Relaxed structures from a DFT study of an interstitial O2 molecule in amorphous In-Ga-Zn oxide (In:Ga:Zn = 3:2:1)

They can include metastable forms and reference structures, such as a clean host or a free molecule. Learned potentials proposed many of the starting structures, and made any amorphous part.

A periodic cell (Ga24In36O104Zn12, net moment 2 μB), relaxed in r2SCAN:
176
Lattice="13.0278 0 0 0 13.0278 0 0 0 13.0278" pbc="T T T"
Zn 0.747 8.596 0.028
Ga 2.775 5.6 0.175
O 7.606 5.889 0.181
In 3.67 0.839 0.343
O 7.049 2.847 0.345
O 8.533 10.17 0.278
In 6.253 10.991 0.284
O 9.022 1.014 0.384
O 9.769 7.915 0.675
O 4.466 6.092 0.77
O 4 3.021 0.924
In 12.807 5.12 0.899
Ga 10.381 9.767 0.868
O 11.018 11.494 1.027
O 5.788 12.904 1.145
Ga 2.8 10.653 1.191
In 7.675 8.252 1.338
O 1.123 9.93 1.345
In 10.537 2.33 1.377
O 1.802 4.81 1.454
Zn 7.558 4.433 1.572
O 0.532 12.686 1.744
In 7.466 1.196 1.821
O 3.541 8.675 1.914
O 11.7 3.871 2.01
Ga 2.689 3.289 2.192
O 9.296 5.551 2.185
O 6.531 10.156 2.224
O 3.204 0.782 2.368
O 1.086 2.432 2.371
O 12.401 6.602 2.391
O 8.699 2.867 2.475
In 12.657 10.944 2.452
Ga 4.94 6.066 2.572
O 11.148 9.423 2.645
O 3.852 11.125 2.64
In 10.439 7.302 2.663
Ga 1.442 0.724 2.883
O 6.179 4.766 2.949
O 5.928 7.628 2.932
Ga 4.957 9.428 2.898
O 11.279 1.367 3.075
O 8.602 8.296 3.226
O 8.486 12.843 3.159
In 4.903 12.917 3.209
O 6.224 1.559 3.53
Zn 2.723 7.833 3.509
In 12.56 2.958 3.705
O 3.558 6.103 3.752
Ga 10.167 0.165 3.879
O 3.493 3.21 3.852
In 9.195 4.318 3.894
Zn 7.605 11.223 3.887
O 11.368 11.787 4.158
O 1.031 10.917 4.257
In 5.574 3.361 4.429
In 12.795 6.346 4.429
O 0.715 4.493 4.543
O 4.043 9.229 4.513
Zn 2.936 11.046 4.47
O 0.724 0.92 4.603
In 7.25 7.433 4.556
O 1.182 7.845 4.577
O 11.075 4.186 4.708
O 5.929 11.778 4.712
O 11.043 7.616 4.803
In 10.682 9.745 4.818
Zn 7.785 1.374 4.968
O 3.593 12.871 5.028
In 2.674 4.684 5.115
O 7.627 3.578 5.216
O 8.71 6.072 5.23
O 8.887 10.668 5.233
O 9.621 1.03 5.413
In 12.894 12.147 5.56
In 1.103 9.247 6.027
In 2.208 1.137 6.078
O 6.82 8.871 6.062
O 4.511 4.009 6.198
Ga 5.206 12.863 6.181
O 6.387 1.221 6.292
O 12.288 10.233 6.255
O 6.327 6.237 6.392
In 4.801 9.577 6.389
Ga 11.446 4.31 6.489
Ga 7.781 4.972 6.517
O 12.337 5.96 6.649
O 2.498 6.04 6.689
In 10.171 6.944 6.662
O 2.781 10.317 6.661
Zn 10.55 1.405 7.033
O 12.094 2.7 7.011
O 1.872 2.932 7.113
Zn 4.447 5.923 7.099
O 10.13 8.982 7.191
In 8.353 10.195 7.187
O 1.047 12.736 7.183
O 9.857 4.84 7.27
O 3.844 0.768 7.419
O 5.161 11.395 7.403
Ga 6.74 7.712 7.648
Ga 0.991 6.319 7.708
Zn 7.177 2.006 7.838
O 4.802 7.876 7.808
O 0.547 8.179 7.785
In 3.864 2.987 7.942
O 8.425 6.959 8.021
O 7.431 4.076 8.072
Zn 11.799 9.458 8.056
In 3.091 11.864 8.119
O 11.222 12.962 8.166
O 9.048 1.798 8.285
Ga 0.354 3.081 8.31
O 7.951 11.832 8.435
O 7.073 9.269 8.671
O 0.681 4.869 8.909
O 4.373 4.957 8.912
O 5.632 2.314 9.056
In 9.333 3.82 9.158
In 0.007 12.712 9.152
In 9.477 12.942 9.338
O 2.427 7.117 9.375
Ga 3.979 8.211 9.441
O 12.389 10.577 9.448
In 6.091 11.038 9.368
O 11.334 3.704 9.588
O 4.016 9.991 9.622
O 1.892 12.113 9.741
O 0.251 1.859 9.759
O 3.068 2.298 9.777
In 6.278 4.313 9.799
Zn 0.903 8.352 9.808
Ga 8.614 7.053 9.872
Ga 4.54 1.241 10.131
O 12.236 7.464 10.076
O 4.579 12.449 10.066
O 6.933 6.398 10.238
Ga 3.396 5.756 10.267
O 7.146 0.43 10.439
In 12.128 5.443 10.466
O 9.748 5.75 10.54
O 7.93 3.272 10.646
O 9.241 8.526 10.797
O 9.926 1.234 10.971
O 4.454 7.205 10.985
O 9.72 11.494 10.955
In 1.689 2.922 11.157
Ga 12.697 10.496 11.246
In 3.016 11.105 11.162
In 11.627 2.47 11.254
O 1.348 9.612 11.283
O 6.818 10.73 11.315
Ga 8.563 10.126 11.408
Zn 10.998 7.927 11.535
O 2.674 4.749 11.566
O 12.687 12.3 11.607
O 7.161 0.394 11.652
O 5.43 4.713 11.673
O 4.89 1.652 11.885
O 13.023 3.994 11.873
Ga 6.276 6.428 11.991
Ga 8.583 2.407 12.106
O 11.635 6.202 12.518
O 11.881 9.37 12.516
In 10.498 12.723 12.487
O 1.784 1.528 12.631
O 10.007 3.529 12.628
Ga 5.352 3.248 12.746
O 2.093 7.272 12.798
O 4.193 10.24 12.832
In 9.639 5.636 12.867
O 6.222 8.128 12.863
Ga 0.532 0.234 13.001
O 11.912 1.295 13.003
In 4.085 8.129 12.965
O 2.478 12.102 12.97

A periodic cell (Ga24In36O104Zn12, net moment 2 μB), relaxed in HSE06:
176
Lattice="13.0278 0 0 0 13.0278 0 0 0 13.0278" pbc="T T T"
Zn 0.778 8.618 0
O 7.634 5.734 0.112
Ga 2.768 5.611 0.15
In 6.164 11.047 0.239
In 3.617 0.864 0.34
O 7.029 2.803 0.345
O 8.603 10.187 0.269
O 9.026 1.028 0.413
O 9.752 7.909 0.687
O 4.449 6.077 0.781
Ga 10.421 9.759 0.84
O 3.958 3.029 0.885
In 12.79 5.157 0.896
O 11.07 11.486 1.001
Ga 2.813 10.652 1.166
O 5.808 12.919 1.165
In 7.685 8.389 1.336
O 1.131 9.95 1.321
In 10.527 2.351 1.378
O 1.774 4.832 1.419
Zn 7.553 4.415 1.573
O 0.553 12.7 1.735
In 7.476 1.196 1.845
O 3.531 8.667 1.896
O 11.703 3.884 1.977
O 6.449 10.082 2.043
Ga 2.674 3.33 2.165
O 9.279 5.567 2.214
O 3.211 0.78 2.366
O 1.094 2.45 2.389
O 12.361 6.604 2.41
In 12.675 10.957 2.429
O 8.698 2.877 2.492
Ga 4.94 6.077 2.577
O 11.17 9.438 2.637
O 3.86 11.128 2.614
In 10.407 7.314 2.663
Ga 1.452 0.742 2.883
O 6.158 4.757 2.931
Ga 4.947 9.415 2.867
O 5.916 7.627 2.975
O 11.309 1.415 3.071
O 8.598 8.342 3.227
In 4.908 12.917 3.194
O 8.538 12.883 3.201
O 6.221 1.562 3.546
Zn 2.723 7.839 3.506
In 12.558 3.019 3.673
O 3.549 6.111 3.746
O 3.491 3.259 3.808
Ga 10.22 0.23 3.903
In 9.182 4.346 3.899
O 1.04 10.898 4.236
Zn 7.723 11.442 4.207
O 11.38 11.813 4.157
In 5.551 3.374 4.396
In 12.778 6.38 4.431
Zn 2.945 11.049 4.444
O 0.702 4.528 4.537
O 4.054 9.258 4.5
O 0.762 0.882 4.605
In 7.265 7.472 4.551
O 1.184 7.846 4.588
O 11.055 4.187 4.702
O 5.931 11.783 4.699
O 11.01 7.635 4.808
In 10.717 9.756 4.782
Zn 7.81 1.48 5.002
O 3.614 12.868 5.023
In 2.666 4.695 5.087
O 7.606 3.602 5.205
O 8.681 6.089 5.243
O 9.647 1.075 5.428
O 8.972 10.646 5.389
In 12.925 12.115 5.537
In 1.119 9.24 6.033
In 2.207 1.098 6.093
O 6.827 8.867 6.073
O 4.484 3.97 6.177
O 12.294 10.207 6.23
Ga 5.207 12.858 6.184
O 6.438 1.159 6.323
O 6.297 6.224 6.399
In 4.808 9.571 6.377
Ga 11.435 4.323 6.479
Ga 7.753 4.986 6.524
O 12.32 5.975 6.624
O 2.481 6.004 6.685
In 10.152 6.939 6.665
O 2.787 10.307 6.659
O 12.082 2.727 7.021
Zn 10.558 1.413 7.069
O 1.872 2.887 7.117
Zn 4.426 5.904 7.099
O 1.033 12.71 7.171
O 9.853 4.85 7.269
O 10.164 8.912 7.322
In 8.428 10.117 7.318
O 3.843 0.744 7.415
O 5.168 11.377 7.393
Ga 6.712 7.696 7.631
Ga 0.97 6.305 7.686
O 4.785 7.882 7.791
O 0.572 8.17 7.782
Zn 7.166 1.985 7.872
In 3.853 2.977 7.94
O 8.389 6.948 8.013
O 7.431 4.062 8.069
Zn 11.86 9.424 8.067
In 3.11 11.838 8.116
O 11.226 12.985 8.209
O 9.039 1.781 8.311
Ga 0.362 3.07 8.296
O 7.984 11.771 8.51
O 7.043 9.234 8.69
O 0.637 4.863 8.876
O 4.376 4.938 8.906
O 5.609 2.308 9.062
In 0.018 12.71 9.148
In 9.317 3.809 9.151
O 2.451 7.103 9.371
Ga 3.99 8.205 9.437
O 12.378 10.601 9.447
In 6.086 11.013 9.372
In 9.493 12.939 9.361
O 11.29 3.701 9.615
O 4.013 9.985 9.619
O 1.902 12.106 9.714
O 0.24 1.866 9.751
O 3.053 2.297 9.775
In 6.276 4.297 9.794
Zn 0.935 8.305 9.832
Ga 8.596 7.058 9.863
Ga 4.514 1.228 10.13
O 12.265 7.435 10.072
O 4.586 12.437 10.051
O 6.939 6.358 10.239
Ga 3.424 5.751 10.269
O 7.127 0.427 10.488
In 12.113 5.427 10.459
O 9.761 5.791 10.539
O 7.926 3.27 10.644
O 9.225 8.541 10.774
O 9.906 1.237 10.997
O 4.468 7.202 10.971
O 9.721 11.512 10.978
In 1.672 2.926 11.148
In 2.999 11.1 11.145
Ga 12.686 10.509 11.236
In 11.609 2.468 11.256
O 1.335 9.625 11.264
O 6.816 10.724 11.329
Ga 8.571 10.137 11.419
O 2.653 4.756 11.547
Zn 10.991 7.923 11.481
O 12.693 12.307 11.605
O 7.157 0.362 11.677
O 5.407 4.683 11.659
O 13.008 3.989 11.848
O 4.859 1.625 11.887
Ga 6.315 6.362 11.997
Ga 8.579 2.428 12.122
O 11.632 6.201 12.515
O 11.875 9.358 12.484
In 10.473 12.731 12.512
O 1.747 1.527 12.613
O 10.001 3.536 12.638
Ga 5.344 3.219 12.736
O 2.123 7.291 12.774
O 4.173 10.204 12.791
In 9.647 5.647 12.858
O 6.26 8.028 12.876
Ga 0.488 0.254 13.002
O 11.884 1.3 13.001
In 4.133 8.103 12.966
O 2.526 12.103 12.952

A periodic cell (Ga24In36O104Zn12, charge -1, net moment 1 μB), relaxed in r2SCAN:
176
Lattice="13.0278 0 0 0 13.0278 0 0 0 13.0278" pbc="T T T"
Ga 2.703 5.659 0.13
O 7.696 5.817 0.075
In 6.291 11.106 0.224
In 3.647 0.887 0.343
O 7.056 2.844 0.316
O 8.518 10.281 0.266
O 9.017 0.903 0.403
O 4.416 6.115 0.712
O 9.778 8.057 0.685
In 12.628 5.096 0.782
O 3.936 3.085 0.895
Ga 10.416 9.819 0.908
O 11.04 11.529 1.055
O 5.769 12.944 1.138
Ga 2.824 10.679 1.157
In 10.487 2.27 1.345
In 7.705 8.388 1.317
O 1.158 9.948 1.347
O 1.678 4.862 1.365
Zn 7.638 4.487 1.568
O 0.559 12.7 1.731
In 7.447 1.229 1.793
O 3.56 8.675 1.872
O 11.569 3.885 1.979
Ga 2.604 3.392 2.134
O 6.511 10.196 2.171
O 1.047 2.447 2.302
O 12.328 6.596 2.279
O 3.206 0.776 2.362
O 8.696 2.878 2.471
Ga 4.925 6.084 2.508
In 12.702 10.966 2.46
O 8.923 5.723 2.555
In 10.36 7.251 2.579
O 11.244 9.421 2.647
O 3.845 11.125 2.632
O 6.08 4.705 2.81
Ga 1.449 0.761 2.868
O 5.955 7.628 2.876
Ga 4.962 9.435 2.857
O 11.289 1.351 3.037
O 8.641 8.504 3.221
In 4.904 12.896 3.191
O 8.443 12.889 3.23
O 6.19 1.544 3.519
Zn 2.726 7.852 3.476
In 12.526 2.983 3.628
O 3.524 6.102 3.677
O 3.411 3.224 3.79
Ga 10.167 0.187 3.88
Zn 7.619 11.201 3.905
In 9.158 4.264 3.985
O 11.364 11.811 4.151
In 5.496 3.36 4.319
In 12.78 6.388 4.324
O 1.029 10.942 4.259
O 0.701 4.525 4.444
In 7.333 7.444 4.439
O 1.157 7.893 4.513
O 4.041 9.219 4.47
Zn 2.928 11.063 4.455
O 0.735 0.938 4.585
O 11.082 4.18 4.683
O 10.98 7.565 4.746
In 10.686 9.714 4.724
O 5.914 11.728 4.711
Zn 7.765 1.318 4.925
O 3.609 12.887 5.013
In 2.649 4.691 5.079
O 7.503 3.583 5.184
O 8.939 10.676 5.228
O 8.617 6.059 5.323
O 9.638 1.126 5.378
In 12.871 12.155 5.561
O 6.831 8.884 5.969
In 1.11 9.258 6.011
In 2.209 1.137 6.07
O 4.489 3.98 6.142
O 12.267 10.203 6.206
Ga 5.205 12.869 6.172
O 6.444 1.158 6.31
O 6.166 6.279 6.307
In 4.834 9.654 6.311
Ga 11.582 4.347 6.429
Ga 7.52 4.998 6.443
O 12.45 5.999 6.544
O 2.49 6.076 6.623
In 10.128 6.912 6.629
O 2.792 10.357 6.609
Zn 10.584 1.432 7.002
O 12.143 2.713 6.99
O 1.9 2.95 7.095
Zn 4.379 5.963 7.077
O 10.034 4.887 7.24
In 8.397 10.131 7.152
O 1.04 12.743 7.16
O 10.145 8.902 7.257
O 3.858 0.783 7.402
O 5.181 11.419 7.405
Ga 6.663 7.764 7.541
Ga 0.999 6.347 7.657
O 4.761 7.954 7.746
Zn 7.208 1.967 7.847
O 0.558 8.203 7.798
In 3.907 2.988 7.921
O 8.3 6.968 7.91
O 7.444 4.095 8.013
Zn 11.821 9.449 8.029
In 3.126 11.856 8.14
O 11.23 12.984 8.129
O 9.088 1.844 8.245
Ga 0.392 3.08 8.293
O 8.031 11.807 8.292
O 7.06 9.282 8.633
O 0.674 4.892 8.85
O 4.423 4.985 8.874
In 9.396 3.862 8.982
O 5.692 2.347 9.076
In 0.005 12.72 9.129
O 2.463 7.123 9.331
In 6.202 11.194 9.349
In 9.458 12.937 9.298
Ga 3.979 8.275 9.398
O 12.392 10.597 9.401
O 11.348 3.689 9.618
O 3.959 10.049 9.573
O 0.293 1.874 9.745
Ga 8.558 7.202 9.719
O 1.892 12.165 9.724
O 3.119 2.331 9.76
In 6.34 4.34 9.784
Zn 0.95 8.33 9.838
O 4.572 12.477 10.049
Ga 4.598 1.265 10.15
O 9.773 5.828 10.101
O 7.303 0.306 10.178
Ga 3.462 5.788 10.241
O 6.994 6.392 10.269
O 12.31 7.492 10.263
In 12.165 5.459 10.388
O 8.121 3.55 10.721
O 9.23 8.509 10.816
O 9.972 1.162 10.924
O 4.491 7.262 10.931
O 9.768 11.445 10.908
In 1.724 2.946 11.139
In 3.016 11.145 11.143
In 11.645 2.44 11.245
Ga 12.665 10.476 11.197
O 1.353 9.66 11.259
O 6.816 10.679 11.279
Ga 8.578 10.133 11.402
O 7.233 0.656 11.451
O 2.663 4.805 11.514
O 5.431 4.725 11.643
O 12.684 12.28 11.59
Zn 10.918 7.846 11.724
O 0.008 4.022 11.846
O 4.848 1.712 11.9
Ga 8.516 2.142 11.953
Ga 6.295 6.423 11.999
In 9.325 5.183 12.061
O 11.279 5.997 12.403
O 9.99 3.295 12.547
O 11.89 9.38 12.516
In 10.51 12.68 12.456
O 1.766 1.538 12.597
O 2.098 7.343 12.721
Ga 5.354 3.287 12.774
O 4.22 10.275 12.808
O 6.25 8.084 12.881
In 4.11 8.162 12.918
Ga 0.534 0.224 12.979
O 11.924 1.271 12.987
Zn 0.762 8.663 13.021
O 2.484 12.128 12.953

A periodic cell (Ga24In36O104Zn12, charge -1, net moment 1 μB), relaxed in HSE06:
176
Lattice="13.0278 0 0 0 13.0278 0 0 0 13.0278" pbc="T T T"
Ga 2.698 5.671 0.108
O 7.729 5.741 0.052
In 6.229 11.145 0.179
In 3.603 0.907 0.34
O 7.046 2.814 0.324
O 8.582 10.3 0.251
O 9.023 0.909 0.432
O 4.398 6.111 0.725
O 9.776 8.062 0.696
In 12.611 5.125 0.764
O 3.904 3.093 0.857
Ga 10.443 9.816 0.884
O 11.088 11.521 1.028
Ga 2.838 10.682 1.132
O 5.797 12.954 1.153
In 10.48 2.282 1.344
O 1.652 4.88 1.33
In 7.715 8.484 1.294
O 1.166 9.973 1.32
Zn 7.637 4.49 1.578
O 0.578 12.716 1.727
In 7.457 1.234 1.815
O 11.567 3.897 1.937
O 3.546 8.676 1.853
O 6.431 10.128 1.99
Ga 2.591 3.423 2.102
O 1.054 2.465 2.32
O 12.284 6.587 2.298
O 3.216 0.783 2.357
In 12.72 10.981 2.436
O 8.7 2.892 2.485
Ga 4.922 6.098 2.515
O 8.896 5.748 2.597
In 10.33 7.262 2.575
O 11.266 9.443 2.642
O 3.852 11.136 2.605
O 6.06 4.704 2.8
Ga 4.955 9.426 2.823
Ga 1.46 0.78 2.869
O 5.938 7.631 2.918
O 11.316 1.403 3.039
O 8.642 8.54 3.203
In 4.912 12.899 3.174
O 8.492 12.938 3.277
O 6.188 1.552 3.531
Zn 2.723 7.867 3.472
In 12.522 3.052 3.589
O 3.41 3.276 3.743
O 3.515 6.119 3.673
Ga 10.215 0.259 3.91
In 9.144 4.289 3.996
O 1.034 10.917 4.242
Zn 7.727 11.404 4.209
O 11.368 11.842 4.156
In 5.473 3.37 4.293
In 12.759 6.419 4.328
O 0.686 4.559 4.442
In 7.36 7.481 4.417
Zn 2.937 11.067 4.429
O 1.158 7.89 4.526
O 4.049 9.255 4.452
O 0.779 0.894 4.588
O 11.065 4.193 4.674
In 10.718 9.728 4.689
O 5.925 11.744 4.692
O 10.947 7.585 4.755
Zn 7.785 1.431 4.959
In 2.643 4.707 5.046
O 3.631 12.882 5.006
O 7.486 3.597 5.177
O 8.58 6.077 5.34
O 9.663 1.178 5.4
O 9.012 10.628 5.369
In 12.898 12.126 5.536
O 6.829 8.866 5.973
In 1.118 9.256 6.011
In 2.21 1.095 6.088
O 4.456 3.934 6.123
O 12.266 10.179 6.186
Ga 5.21 12.862 6.171
O 6.49 1.101 6.341
O 6.128 6.251 6.342
In 4.831 9.634 6.302
Ga 11.57 4.357 6.418
Ga 7.494 5.003 6.454
O 12.43 6.01 6.525
O 2.471 6.036 6.622
In 10.106 6.907 6.635
O 2.792 10.347 6.607
Zn 10.592 1.442 7.044
O 12.134 2.74 7
O 1.901 2.897 7.106
Zn 4.349 5.941 7.094
O 1.017 12.72 7.149
O 10.027 4.89 7.236
In 8.456 10.05 7.272
O 3.859 0.754 7.398
O 10.167 8.825 7.402
O 5.192 11.395 7.388
Ga 6.634 7.741 7.524
Ga 0.976 6.336 7.634
O 4.738 7.96 7.734
O 0.58 8.194 7.786
Zn 7.199 1.95 7.881
In 3.896 2.972 7.922
O 8.268 6.96 7.909
O 7.44 4.084 8.015
Zn 11.869 9.417 8.04
In 3.152 11.825 8.14
O 11.231 13.006 8.178
O 9.081 1.836 8.274
Ga 0.402 3.068 8.281
O 8.061 11.739 8.365
O 7.029 9.244 8.648
O 0.64 4.886 8.821
O 4.418 4.961 8.88
In 9.383 3.862 8.975
O 5.671 2.344 9.082
In 0.016 12.715 9.122
O 2.475 7.114 9.327
In 6.198 11.165 9.348
In 9.466 12.934 9.322
Ga 3.982 8.271 9.396
O 12.393 10.613 9.397
O 3.95 10.044 9.568
O 0.283 1.884 9.742
O 11.308 3.692 9.65
Ga 8.537 7.2 9.714
O 1.904 12.162 9.696
O 3.109 2.321 9.762
In 6.337 4.327 9.786
Zn 0.967 8.296 9.851
O 4.583 12.463 10.029
O 9.76 5.836 10.089
O 7.304 0.304 10.208
Ga 4.582 1.251 10.15
Ga 3.474 5.788 10.242
O 12.323 7.462 10.245
O 6.996 6.361 10.279
In 12.167 5.441 10.378
O 8.118 3.533 10.713
O 9.214 8.513 10.802
O 9.963 1.156 10.948
O 4.493 7.261 10.918
O 9.784 11.454 10.921
In 1.715 2.947 11.133
In 2.997 11.14 11.127
In 11.634 2.435 11.246
O 1.341 9.671 11.238
Ga 12.656 10.489 11.188
O 6.827 10.684 11.284
Ga 8.594 10.143 11.406
O 7.241 0.651 11.456
O 2.655 4.805 11.5
O 5.434 4.701 11.647
O 12.693 12.286 11.589
Zn 10.918 7.843 11.681
O 0.001 4.019 11.829
O 4.826 1.684 11.903
Ga 8.514 2.14 11.966
In 9.341 5.161 12.024
Ga 6.329 6.374 12.015
O 11.278 5.996 12.382
O 9.984 3.289 12.549
O 11.889 9.37 12.487
In 10.496 12.684 12.473
O 1.737 1.542 12.588
O 2.119 7.357 12.699
Ga 5.354 3.257 12.769
O 4.196 10.251 12.764
O 6.27 8.015 12.889
In 4.143 8.146 12.915
O 2.518 12.136 12.934
Ga 0.505 0.237 12.98
O 11.904 1.273 12.985
Zn 0.786 8.686 12.997

A periodic cell (Ga24In36O104Zn12, charge -2), relaxed in r2SCAN:
176
Lattice="13.0278 0 0 0 13.0278 0 0 0 13.0278" pbc="T T T"
Ga 2.67 5.651 0.134
O 7.708 5.857 0.072
In 6.289 11.093 0.223
O 8.913 0.878 0.323
O 8.52 10.259 0.275
In 3.565 0.929 0.405
O 6.997 2.881 0.351
O 4.383 6.109 0.722
O 9.795 8.046 0.69
In 12.596 5.069 0.773
Ga 10.421 9.811 0.918
O 3.891 3.17 1.003
O 11.029 11.53 1.061
Ga 2.819 10.683 1.167
O 5.763 12.926 1.151
In 10.42 2.256 1.318
In 7.708 8.352 1.298
O 1.629 4.905 1.39
O 1.153 9.954 1.356
Zn 7.625 4.478 1.554
O 0.543 12.71 1.743
In 7.414 1.223 1.786
O 3.548 8.649 1.885
O 11.526 3.862 1.965
Ga 2.54 3.468 2.214
O 6.505 10.165 2.166
O 1.028 2.446 2.299
O 12.314 6.579 2.274
O 3.197 0.74 2.409
O 8.673 2.841 2.484
O 8.927 5.67 2.541
Ga 4.891 6.059 2.516
In 12.698 10.974 2.476
In 10.347 7.219 2.581
O 3.848 11.096 2.646
O 11.248 9.416 2.655
O 6.06 4.691 2.819
Ga 1.435 0.766 2.886
O 5.924 7.595 2.889
Ga 4.957 9.406 2.862
O 11.257 1.328 2.996
O 8.615 8.426 3.2
O 8.448 12.841 3.155
In 4.918 12.86 3.198
Zn 2.752 7.813 3.512
O 6.188 1.512 3.569
In 12.487 2.96 3.61
O 3.482 6.026 3.681
Ga 10.139 0.164 3.851
O 3.346 3.164 3.863
Zn 7.62 11.19 3.867
In 9.152 4.235 3.987
O 11.367 11.815 4.166
In 5.444 3.338 4.305
In 12.817 6.397 4.307
O 1.037 10.985 4.256
O 0.703 4.507 4.399
In 7.302 7.411 4.449
O 1.157 7.934 4.504
O 4.054 9.187 4.487
Zn 2.935 11.061 4.471
O 0.724 0.962 4.599
O 11.069 4.14 4.697
O 10.979 7.531 4.73
In 10.734 9.696 4.74
O 5.916 11.677 4.727
Zn 7.764 1.403 5.014
O 3.637 12.883 5.01
O 7.468 3.554 5.159
In 2.614 4.63 5.173
O 8.946 10.612 5.151
O 9.641 1.123 5.348
O 8.589 6.009 5.33
In 12.869 12.176 5.579
O 6.835 8.868 5.965
In 1.156 9.271 6.032
In 2.236 1.138 6.058
O 4.509 3.966 6.17
O 12.311 10.208 6.205
Ga 5.228 12.866 6.175
O 6.152 6.297 6.309
In 4.868 9.693 6.311
O 6.502 1.099 6.414
Ga 11.65 4.372 6.415
Ga 7.439 4.955 6.417
O 12.548 6.003 6.5
O 2.51 6.107 6.623
In 10.102 6.908 6.604
O 2.827 10.397 6.601
Zn 10.611 1.441 6.967
O 12.178 2.723 6.973
O 1.933 2.97 7.086
Zn 4.385 5.962 7.098
In 8.42 10.084 7.086
O 10.2 8.908 7.18
O 1.069 12.754 7.156
O 10.145 4.942 7.27
O 3.875 0.782 7.381
O 5.223 11.438 7.435
Ga 6.657 7.794 7.575
Ga 1.033 6.369 7.685
O 4.762 7.976 7.759
O 0.576 8.224 7.815
O 8.321 7.055 7.91
In 3.942 2.94 7.966
O 7.489 4.185 8.031
Zn 11.848 9.456 8.02
Zn 7.251 1.664 8.091
O 8.187 11.796 8.135
O 11.286 12.98 8.076
O 9.168 1.876 8.216
In 3.189 11.876 8.198
Ga 0.41 3.086 8.287
O 7.06 9.353 8.616
O 0.677 4.894 8.846
In 9.409 3.879 8.941
O 4.422 4.995 8.885
O 5.717 2.411 9.08
In 0.039 12.732 9.115
O 2.445 7.104 9.33
In 6.376 11.364 9.322
In 9.524 12.901 9.279
Ga 3.946 8.297 9.392
O 12.4 10.606 9.398
O 3.804 10.059 9.547
O 11.347 3.682 9.628
O 0.316 1.881 9.731
Ga 8.579 7.206 9.722
O 1.912 12.217 9.749
O 7.388 0.324 9.808
O 3.216 2.264 9.808
In 6.357 4.367 9.774
Zn 0.958 8.344 9.869
O 9.789 5.844 10.093
O 4.635 12.489 10.075
Ga 4.836 1.278 10.29
Ga 3.47 5.791 10.257
O 6.987 6.437 10.251
O 12.33 7.481 10.298
In 12.172 5.446 10.393
O 8.146 3.614 10.712
O 9.236 8.505 10.832
O 9.974 1.136 10.903
O 4.47 7.292 10.926
O 9.809 11.405 10.906
O 6.982 0.955 11.073
In 1.769 2.903 11.113
Ga 12.639 10.486 11.202
In 3.021 11.172 11.161
In 11.628 2.441 11.256
O 1.332 9.684 11.283
O 6.842 10.72 11.273
Ga 8.587 10.127 11.411
O 2.667 4.793 11.521
O 12.667 12.287 11.596
O 5.439 4.759 11.65
Ga 8.42 2.06 11.831
O 0.025 3.998 11.84
Zn 10.913 7.819 11.754
O 4.709 1.819 12.017
In 9.295 5.127 12.026
Ga 6.307 6.448 11.985
O 11.252 5.956 12.4
O 9.941 3.241 12.523
O 11.877 9.379 12.522
In 10.469 12.675 12.46
O 1.703 1.551 12.628
O 2.078 7.339 12.71
O 4.213 10.267 12.818
Ga 5.295 3.369 12.854
O 6.231 8.096 12.879
In 4.088 8.153 12.925
Ga 0.483 0.23 12.996
O 11.876 1.26 12.998
Zn 0.754 8.675 13.024
O 2.485 12.136 12.976
